Relaxed crystal structures

TiO (Pm-3m), no spin, relaxed in r2SCAN+U:
{"group": "Pm-3m", "cell": {"a": 4.067}, "sites": [["Ti", "3c", 0, 0.5, 0.5], ["O", "3d", 0.5, 0, 0]]}
